Relaxed crystal structures

Cd4BeTe5 (I-4), relaxed in HSE06:
{"group": "I-4", "cell": {"a": 10.044, "c": 6.386}, "sites": [["Cd", "8g", 0.1027, 0.2918, 0.4995], ["Be", "2a", 0, 0, 0], ["Te", "2c", 0, 0.5, 0.25], ["Te", "8g", 0.0873, 0.8177, 0.7802]]}

MgZnO2 (P3m1), relaxed in r2SCAN:
{"group": "P3m1", "cell": {"a": 3.261, "c": 5.128}, "sites": [["Mg", "1a", 0, 0, 0], ["Zn", "1b", "1/3", "2/3", 0.4939], ["O", "1a", 0, 0, 0.6132], ["O", "1b", "1/3", "2/3", 0.1079]]}
